Relaxed surfaces of Pd6Ag2S (Fm-3m)

Miller indices refer to the conventional cell with roughly a = 8.4 Å. A slab's termination, or an adsorbate's site, needn't be the most stable one. Unless it was free, the lattice is the bulk crystal's, which may come from another functional.

A (111) slab (4 Ag, 12 Pd and 2 S atoms), relaxed in RPBE with the first 10 atoms held:
18
Lattice="5.9975 0 0 -2.9988 5.194 0 0 0 22.9697" pbc="T T F"
S 0 0 5.908
Pd 1.577 0.911 7.249
Pd 4.42 0.911 7.249
Pd 2.999 3.373 7.249
Ag 0 3.463 7.238
Pd 2.999 0.105 9.549
Pd 1.59 2.545 9.549
Pd 4.408 2.545 9.549
Ag 0 0 9.623
S 0 3.463 10.847
Ag 2.999 1.731 12.036
Pd 0 1.636 12.138
Pd -1.582 4.376 12.138
Pd 1.582 4.376 12.138
Pd 1.5 0.866 14.364
Pd 4.498 0.866 14.364
Ag 0 3.463 14.441
Pd 2.999 3.462 14.364

A (111) slab with H added as an adsorbate (4 Ag, 1 H, 12 Pd and 2 S atoms), relaxed in RPBE with the first 10 atoms held:
19
Lattice="5.9975 0 0 -2.9988 5.194 0 0 0 22.9697" pbc="T T F"
S 0 0 5.908
Pd 1.577 0.911 7.249
Pd 4.42 0.911 7.249
Pd 2.999 3.373 7.249
Ag 0 3.463 7.238
Pd 2.999 0.105 9.549
Pd 1.59 2.545 9.549
Pd 4.408 2.545 9.549
Ag 0 0 9.623
S 0 3.463 10.847
Ag 2.999 1.73 12.05
Pd 0 1.648 12.163
Pd -1.572 4.37 12.162
Pd 1.572 4.37 12.162
Pd 1.507 0.87 14.396
Pd 4.491 0.87 14.396
Pd 2.999 3.453 14.395
Ag 0 3.464 14.469
H 2.999 5.192 14.931

A (111) slab with H added as an adsorbate (4 Ag, 1 H, 12 Pd and 2 S atoms), relaxed in RPBE with the first 10 atoms held:
19
Lattice="5.9975 0 0 -2.9988 5.194 0 0 0 22.9697" pbc="T T F"
S 0 0 5.908
Pd 1.577 0.911 7.249
Pd 4.42 0.911 7.249
Pd 2.999 3.373 7.249
Ag 0 3.463 7.238
Pd 2.999 0.105 9.549
Pd 1.59 2.545 9.549
Pd 4.408 2.545 9.549
Ag 0 0 9.623
S 0 3.463 10.847
Ag 2.999 1.731 12.049
Pd 0 1.638 12.147
Pd -1.58 4.375 12.147
Pd 1.58 4.375 12.147
Pd 1.47 0.849 14.401
Pd 4.528 0.849 14.401
Ag 0 3.463 14.447
Pd 2.999 3.497 14.401
H 2.999 1.731 14.824
